Relaxed crystal structures

Zn2Sn2Sb3P (C2), relaxed in r2SCAN:
{"group": "C2", "cell": {"a": 13.714, "b": 6.162, "c": 6.139, "beta": 116.32}, "sites": [["Zn", "4c", 0.1148, 0, 0.8402], ["Sn", "4c", 0.121, 0.4604, 0.3857], ["Sb", "2a", 0, 0.7509, 0], ["Sb", "4c", 0.2493, 0.7276, 0.7814], ["P", "2b", 0, 0.2128, 0.5]]}
